Relaxed surfaces of PRhPt (F-43m)

Miller indices refer to the conventional cell with roughly a = 5.6 Å. A slab's termination, or an adsorbate's site, needn't be the most stable one. Unless it was free, the lattice is the bulk crystal's, which may come from another functional.

A (100) slab (6 P, 6 Pt and 6 Rh atoms), relaxed in RPBE:
18
Lattice="5.6686 0 0 0 5.6686 0 0 0 22.8429" pbc="T T F"
P 0 0 7.442
Rh 1.418 1.388 8.626
Pt 4.243 1.454 8.574
Pt 1.426 4.215 8.574
Rh 4.251 4.28 8.626
P 2.834 0 9.933
P 0 2.834 9.928
Pt 1.337 1.417 11.421
Rh 4.156 1.417 11.421
Rh 1.513 4.251 11.421
Pt 4.331 4.251 11.421
P 0 0 12.915
P 2.834 2.834 12.91
Rh 1.418 1.446 14.217
Rh 4.251 4.223 14.217
Pt 4.243 1.381 14.269
Pt 1.426 4.288 14.269
P 0 2.834 15.401

A (100) slab with S added as an adsorbate (6 P, 6 Pt, 6 Rh and 1 S atoms), relaxed in RPBE with the first 11 atoms held:
19
Lattice="5.6686 0 0 0 5.6686 0 0 0 22.8429" pbc="T T F"
P 0 0 6.192
Pt 4.243 1.454 7.324
Pt 1.426 4.215 7.324
Rh 1.418 1.388 7.376
Rh 4.251 4.28 7.376
P 2.834 0 8.683
P 0 2.834 8.678
Pt 1.337 1.417 10.171
Rh 4.156 1.417 10.171
Rh 1.513 4.251 10.171
Pt 4.331 4.251 10.171
P 0 0 11.606
P 2.834 2.834 11.594
Rh 1.432 1.441 13.018
Rh 4.236 4.227 13.018
Pt 4.25 1.377 13.078
Pt 1.418 4.291 13.078
P 0 2.834 14.322
S 2.834 0 14.469
